Relaxed structures: Fm-3m Ir(111) on Cmcm Fe3Al2Si4(010)

11 cells of Ir(111) on 2 of Fe3Al2Si4(010), with [2-31] along [100]; the film is strained by +4.3% and −1.1% in the plane and −0.7% along its normal. The learned potential PET-MAD placed the film on the substrate, for up to three pairs of terminations. DFT then relaxed up to 6 Å on each side of the interface, with the rest of the substrate held and the rest of the film rigid, and the same atoms of each slab alone.

The interface (Al16Fe24Ir66Si32), relaxed in r2SCAN+rVV10:
138
Lattice="7.2413 0 0 0 9.9613 0 0 0 38.4" pbc="T T F"
Al 1.806 1.146 7.15
Al 5.427 1.146 7.15
Al 1.803 3.837 7.152
Al 5.424 3.837 7.152
Fe 3.619 2.492 8.185
Fe 7.24 2.492 8.185
Fe 1.807 6.177 8.204
Fe 5.428 6.177 8.204
Fe 1.808 8.769 8.199
Fe 5.429 8.769 8.199
Si 3.62 0.133 8.495
Si 7.24 0.133 8.495
Si 3.618 4.85 8.497
Si 7.238 4.85 8.497
Si 3.62 7.472 8.97
Si 7.24 7.472 8.97
Si 1.81 2.491 9.531
Si 5.43 2.491 9.531
Si 1.81 5.134 10.198
Si 5.43 5.134 10.198
Si 1.809 9.807 10.195
Si 5.43 9.807 10.195
Fe 3.619 1.243 10.584
Fe 7.239 1.243 10.584
Fe 3.62 3.739 10.585
Fe 7.24 3.739 10.585
Fe 1.81 7.474 10.602
Fe 5.431 7.474 10.602
Al 0 6.086 11.664
Al 3.62 6.086 11.664
Al 3.62 8.861 11.664
Al 7.24 8.861 11.664
Si 1.808 2.491 11.847
Si 5.429 2.491 11.847
Si 1.81 7.471 12.916
Si 5.431 7.471 12.916
Al 0.007 1.07 13.074
Al 3.623 1.089 13.094
Al 3.616 3.898 13.09
Al 7.225 3.928 13.09
Fe 1.714 2.515 14.164
Fe 5.527 2.481 14.206
Fe 3.633 6.213 14.19
Fe 7.21 6.212 14.219
Fe 0.052 8.72 14.21
Fe 3.578 8.71 14.168
Si 5.458 0.08 14.564
Si 1.802 0.178 14.594
Si 5.394 4.803 14.649
Si 1.812 4.878 14.573
Si 5.428 7.484 15.179
Si 1.796 7.442 15.392
Si 3.648 2.513 15.451
Si 0.001 2.476 15.868
Si 3.626 9.738 16.219
Si 7.211 5.138 16.268
Si 3.565 5.247 16.361
Si 0.069 9.795 16.368
Fe 5.409 1.22 16.524
Fe 1.986 1.353 16.549
Fe 1.88 3.719 16.541
Fe 3.757 7.488 16.557
Fe 7.08 7.477 16.579
Fe 5.297 3.669 16.699
Al 5.203 9.028 18.094
Al 5.531 5.857 18.153
Al 2.186 0.054 18.442
Si 2.688 2.785 18.448
Al 1.143 5.043 18.436
Si 5.97 1.906 18.514
Si 3.216 7.139 18.62
Si 0.338 7.925 18.63
Ir 4.687 3.26 19.936
Ir 6.701 4.99 20.342
Ir 1.517 6.744 20.273
Ir 6 7.737 20.349
Ir 3.443 8.722 20.336
Ir 5.395 0.486 20.358
Ir 2.742 1.425 20.435
Ir 0.098 2.3 20.38
Ir 4.139 5.841 20.351
Ir 0.767 9.543 20.371
Ir 2.135 4.045 20.45
Ir 6.923 0.764 22.551
Ir 4.32 1.659 22.575
Ir 1.672 2.569 22.613
Ir 6.266 3.477 22.559
Ir 3.67 4.362 22.584
Ir 1.003 5.288 22.565
Ir 5.635 6.183 22.567
Ir 3.004 7.106 22.568
Ir 0.363 7.978 22.579
Ir 4.966 8.901 22.608
Ir 2.314 9.803 22.586
Ir 3.873 0.14 24.747
Ir 2.564 5.564 24.746
Ir 1.231 1.046 24.754
Ir 5.848 1.949 24.764
Ir 3.236 2.839 24.764
Ir 0.581 3.754 24.752
Ir 5.203 4.656 24.754
Ir 7.17 6.466 24.752
Ir 4.543 7.368 24.753
Ir 1.902 8.276 24.75
Ir 6.516 9.195 24.753
Ir 5.433 0.418 26.948
Ir 2.799 1.324 26.948
Ir 0.166 2.229 26.948
Ir 4.774 3.135 26.948
Ir 2.141 4.04 26.948
Ir 6.749 4.946 26.948
Ir 4.116 5.851 26.948
Ir 1.483 6.757 26.948
Ir 6.091 7.663 26.948
Ir 3.458 8.568 26.948
Ir 0.824 9.474 26.948
Ir 6.987 0.704 29.133
Ir 4.354 1.609 29.133
Ir 1.721 2.515 29.133
Ir 6.329 3.421 29.133
Ir 3.696 4.326 29.133
Ir 1.062 5.232 29.133
Ir 5.671 6.137 29.133
Ir 3.037 7.043 29.133
Ir 0.404 7.948 29.133
Ir 5.012 8.854 29.133
Ir 2.379 9.76 29.133
Ir 3.932 0.081 31.27
Ir 1.299 0.987 31.27
Ir 5.907 1.892 31.27
Ir 3.273 2.798 31.27
Ir 0.64 3.704 31.27
Ir 5.248 4.609 31.27
Ir 2.615 5.515 31.27
Ir 7.223 6.42 31.27
Ir 4.59 7.326 31.27
Ir 1.957 8.231 31.27
Ir 6.565 9.137 31.27

The strained slab of Fm-3m Ir(111) alone (Ir66), relaxed in r2SCAN+rVV10:
66
Lattice="7.2413 0 0 0 9.9613 0 0 0 24" pbc="T T F"
Ir 5.349 0.494 6.595
Ir 2.715 1.399 6.595
Ir 0.082 2.305 6.595
Ir 4.69 3.211 6.595
Ir 2.057 4.116 6.595
Ir 6.665 5.022 6.595
Ir 4.032 5.927 6.595
Ir 1.399 6.833 6.595
Ir 6.007 7.739 6.595
Ir 3.374 8.644 6.595
Ir 0.74 9.55 6.595
Ir 6.903 0.771 8.725
Ir 4.27 1.676 8.725
Ir 1.637 2.582 8.725
Ir 6.245 3.487 8.725
Ir 3.612 4.393 8.725
Ir 0.979 5.299 8.725
Ir 5.587 6.204 8.725
Ir 2.954 7.11 8.725
Ir 0.32 8.015 8.725
Ir 4.928 8.921 8.725
Ir 2.295 9.826 8.725
Ir 3.861 0.157 10.915
Ir 1.228 1.063 10.915
Ir 5.836 1.968 10.915
Ir 3.203 2.874 10.915
Ir 0.57 3.779 10.915
Ir 5.178 4.685 10.915
Ir 2.544 5.59 10.915
Ir 7.152 6.496 10.915
Ir 4.519 7.402 10.915
Ir 1.886 8.307 10.915
Ir 6.494 9.213 10.915
Ir 5.403 0.43 13.112
Ir 2.77 1.336 13.112
Ir 0.136 2.241 13.112
Ir 4.745 3.147 13.112
Ir 2.111 4.053 13.112
Ir 6.719 4.958 13.112
Ir 4.086 5.864 13.112
Ir 1.453 6.769 13.112
Ir 6.061 7.675 13.112
Ir 3.428 8.581 13.112
Ir 0.795 9.486 13.112
Ir 6.957 0.716 15.297
Ir 4.324 1.622 15.297
Ir 1.691 2.527 15.297
Ir 6.299 3.433 15.297
Ir 3.666 4.338 15.297
Ir 1.033 5.244 15.297
Ir 5.641 6.15 15.297
Ir 3.008 7.055 15.297
Ir 0.374 7.961 15.297
Ir 4.982 8.866 15.297
Ir 2.349 9.772 15.297
Ir 3.902 0.093 17.433
Ir 1.269 0.999 17.433
Ir 5.877 1.905 17.433
Ir 3.244 2.81 17.433
Ir 0.611 3.716 17.433
Ir 5.219 4.621 17.433
Ir 2.585 5.527 17.433
Ir 7.194 6.433 17.433
Ir 4.56 7.338 17.433
Ir 1.927 8.244 17.433
Ir 6.535 9.149 17.433

The interface (Al16Fe24Ir66Si32), relaxed in r2SCAN+rVV10:
138
Lattice="7.2413 0 0 0 9.9613 0 0 0 38.4" pbc="T T F"
Si 0 7.465 7.398
Si 3.62 7.465 7.398
Al 1.809 1.132 7.545
Al 5.429 1.132 7.545
Al 1.805 3.851 7.545
Al 5.426 3.851 7.545
Fe 0.001 2.492 8.584
Fe 3.621 2.492 8.584
Fe 1.806 6.24 8.62
Fe 5.426 6.24 8.62
Fe 1.807 8.706 8.616
Fe 5.428 8.706 8.616
Si 3.62 0.136 8.913
Si 7.24 0.136 8.913
Si 3.619 4.848 8.913
Si 7.239 4.848 8.913
Si 0 7.475 9.717
Si 3.62 7.475 9.717
Si 1.81 2.491 9.943
Si 5.431 2.491 9.943
Si 1.809 5.119 10.632
Si 5.43 5.119 10.632
Si 1.809 9.823 10.632
Si 5.43 9.823 10.632
Fe 3.62 1.246 11.001
Fe 7.24 1.246 11.001
Fe -0.001 3.737 11.003
Fe 3.62 3.737 11.003
Fe 1.81 7.473 11.047
Fe 5.431 7.473 11.047
Al 0 6.062 12.123
Al 3.62 6.062 12.123
Al 3.62 8.885 12.124
Al 7.24 8.885 12.124
Si 1.809 2.492 12.27
Si 5.43 2.492 12.27
Si 1.813 7.468 13.379
Si 5.429 7.469 13.363
Al 0.004 1.103 13.512
Al 3.616 1.104 13.516
Al 0.007 3.889 13.518
Al 3.618 3.886 13.521
Fe 1.793 2.487 14.644
Fe 5.45 2.487 14.619
Fe 0.019 6.22 14.635
Fe 3.611 6.205 14.622
Fe 0.007 8.706 14.618
Fe 3.615 8.699 14.604
Si 1.801 0.131 14.999
Si 5.437 0.107 14.96
Si 1.811 4.825 15.039
Si 5.438 4.867 14.991
Si 5.447 7.452 15.71
Si 1.815 7.455 15.762
Si 3.611 2.528 15.988
Si 0.012 2.542 16.067
Si 3.614 9.776 16.608
Si 3.617 5.126 16.683
Si 0.017 5.151 16.704
Si -0.001 9.759 16.654
Fe 5.434 1.241 16.966
Fe 5.434 3.75 16.99
Fe 3.672 7.441 17.029
Fe 1.858 1.22 17.067
Fe 1.806 3.747 17.134
Fe 7.215 7.489 17.076
Al 5.455 5.992 18.188
Al 1.835 6.125 18.2
Al 1.871 8.884 18.168
Al 5.278 9.012 18.183
Si 0.004 1.744 18.344
Si 4.039 2.501 18.339
Ir 5.505 1.153 19.889
Ir 4.908 3.984 19.97
Ir 0.969 0.292 20.08
Ir 2.247 4.749 20.146
Ir 4.122 6.68 20.077
Ir 2.826 2.117 20.193
Ir 0.279 3.084 20.185
Ir 6.909 5.707 20.183
Ir 1.558 7.568 20.213
Ir 6.265 8.364 20.209
Ir 3.546 9.33 20.185
Ir 2.49 0.574 22.347
Ir 7.054 1.512 22.313
Ir 4.453 2.381 22.289
Ir 6.407 4.22 22.324
Ir 3.801 5.109 22.262
Ir 5.754 6.899 22.34
Ir 5.144 9.626 22.298
Ir 1.823 3.288 22.391
Ir 1.191 5.973 22.381
Ir 3.101 7.851 22.353
Ir 0.487 8.787 22.374
Ir 4.042 0.858 24.496
Ir 1.398 1.759 24.512
Ir 5.985 2.691 24.5
Ir 3.374 3.588 24.507
Ir 0.725 4.482 24.525
Ir 5.338 5.388 24.519
Ir 2.724 6.297 24.513
Ir 0.074 7.204 24.501
Ir 4.689 8.104 24.505
Ir 2.049 9.023 24.537
Ir 6.643 9.944 24.519
Ir 0.969 0.246 26.709
Ir 5.577 1.151 26.709
Ir 2.944 2.057 26.709
Ir 0.311 2.963 26.709
Ir 4.919 3.868 26.709
Ir 2.286 4.774 26.709
Ir 6.894 5.679 26.709
Ir 4.261 6.585 26.709
Ir 1.627 7.49 26.709
Ir 6.236 8.396 26.709
Ir 3.602 9.302 26.709
Ir 2.524 0.532 28.894
Ir 7.132 1.437 28.894
Ir 4.499 2.343 28.894
Ir 1.865 3.248 28.894
Ir 6.473 4.154 28.894
Ir 3.84 5.06 28.894
Ir 1.207 5.965 28.894
Ir 5.815 6.871 28.894
Ir 3.182 7.776 28.894
Ir 0.549 8.682 28.894
Ir 5.157 9.588 28.894
Ir 4.076 0.815 31.03
Ir 1.443 1.72 31.03
Ir 6.051 2.626 31.03
Ir 3.418 3.531 31.03
Ir 0.785 4.437 31.03
Ir 5.393 5.343 31.03
Ir 2.76 6.248 31.03
Ir 0.127 7.154 31.03
Ir 4.735 8.059 31.03
Ir 2.102 8.965 31.03
Ir 6.71 9.87 31.03

The interface (Al16Fe24Ir66Si32), relaxed in r2SCAN+rVV10:
138
Lattice="7.2413 0 0 0 9.9613 0 0 0 38.4" pbc="T T F"
Si 0.001 2.487 7.035
Si 3.621 2.487 7.035
Al 1.808 1.029 8.161
Al 5.428 1.029 8.161
Al 1.807 3.948 8.165
Al 5.428 3.948 8.165
Si 0 7.466 8.193
Si 3.62 7.466 8.193
Fe 3.617 2.491 9.371
Fe 7.238 2.491 9.371
Fe 1.807 6.251 9.415
Fe 5.428 6.251 9.415
Fe 1.809 8.695 9.411
Fe 5.429 8.695 9.411
Si 3.619 0.145 9.713
Si 7.24 0.145 9.713
Si 3.617 4.836 9.714
Si 7.238 4.836 9.714
Si 0 7.475 10.507
Si 3.62 7.475 10.507
Si 1.808 2.492 10.679
Si 5.429 2.492 10.679
Si 1.81 5.109 11.417
Si 5.431 5.109 11.417
Si 1.81 9.831 11.417
Si 5.431 9.831 11.417
Fe 3.62 1.252 11.791
Fe 7.24 1.252 11.791
Fe 0 3.729 11.791
Fe 3.62 3.729 11.791
Fe 1.811 7.472 11.834
Fe 5.431 7.472 11.834
Al 0 6.074 12.895
Al 3.621 6.074 12.895
Al 0 8.868 12.895
Al 3.621 8.868 12.895
Si 1.81 2.49 13.036
Si 5.431 2.49 13.036
Si 1.812 7.466 14.136
Si 5.431 7.473 14.13
Al 0 1.119 14.315
Al 3.618 1.101 14.289
Al 0.006 3.863 14.322
Al 3.626 3.884 14.293
Fe 1.879 2.51 15.439
Fe 5.373 2.483 15.412
Fe 0.007 6.216 15.393
Fe 3.624 6.222 15.413
Fe 0.003 8.722 15.382
Fe 3.614 8.718 15.403
Si 5.416 0.14 15.757
Si 1.819 0.158 15.775
Si 1.83 4.837 15.78
Si 5.432 4.83 15.773
Si 1.803 7.491 16.467
Si 5.437 7.466 16.452
Si 0.017 2.493 16.872
Si 3.622 2.491 17.096
Si 0.03 5.084 17.399
Si 3.623 5.074 17.442
Si 3.619 9.867 17.432
Si 7.225 9.864 17.375
Fe 5.465 1.241 17.821
Fe 5.482 3.721 17.831
Fe 3.638 7.484 17.817
Fe 7.221 7.476 17.803
Fe 1.783 1.238 17.857
Fe 1.818 3.771 17.944
Al 1.815 6.165 18.742
Al 5.462 5.94 18.752
Al 5.431 8.896 18.759
Al 1.75 8.965 18.782
Ir 3.675 2.353 19.532
Ir 6.178 1.454 20.361
Ir 0.942 3.296 20.357
Ir 5.595 4.032 20.436
Ir 3.066 4.873 20.372
Ir 1.632 0.793 20.486
Ir 0.124 6.03 20.485
Ir 7.05 8.69 20.514
Ir 4.868 7.16 20.631
Ir 2.364 7.65 20.627
Ir 4.039 9.734 20.571
Ir 0.486 1.806 22.642
Ir 2.49 3.58 22.621
Ir 7.108 4.477 22.601
Ir 4.473 5.376 22.624
Ir 5.783 9.954 22.614
Ir 3.101 0.955 22.723
Ir 5.117 2.659 22.658
Ir 1.818 6.266 22.738
Ir 6.437 7.237 22.71
Ir 1.196 9.074 22.703
Ir 3.756 8.2 22.787
Ir 4.038 3.878 24.829
Ir 6.02 5.685 24.843
Ir 0.069 0.278 24.858
Ir 4.698 1.174 24.863
Ir 2.042 2.101 24.863
Ir 6.657 2.99 24.852
Ir 1.401 4.766 24.863
Ir 3.385 6.575 24.856
Ir 0.747 7.508 24.869
Ir 5.355 8.417 24.867
Ir 2.707 9.354 24.896
Ir 1.634 0.55 27.056
Ir 6.242 1.455 27.056
Ir 3.609 2.361 27.056
Ir 0.976 3.266 27.056
Ir 5.584 4.172 27.056
Ir 2.951 5.077 27.056
Ir 0.318 5.983 27.056
Ir 4.926 6.889 27.056
Ir 2.292 7.794 27.056
Ir 6.901 8.7 27.056
Ir 4.267 9.605 27.056
Ir 3.189 0.836 29.241
Ir 0.555 1.741 29.241
Ir 5.164 2.647 29.241
Ir 2.53 3.552 29.241
Ir 7.138 4.458 29.241
Ir 4.505 5.363 29.241
Ir 1.872 6.269 29.241
Ir 6.48 7.175 29.241
Ir 3.847 8.08 29.241
Ir 1.214 8.986 29.241
Ir 5.822 9.891 29.241
Ir 0.133 0.213 31.377
Ir 4.741 1.118 31.377
Ir 2.108 2.024 31.377
Ir 6.716 2.929 31.377
Ir 4.083 3.835 31.377
Ir 1.45 4.741 31.377
Ir 6.058 5.646 31.377
Ir 3.425 6.552 31.377
Ir 0.792 7.457 31.377
Ir 5.4 8.363 31.377
Ir 2.767 9.268 31.377
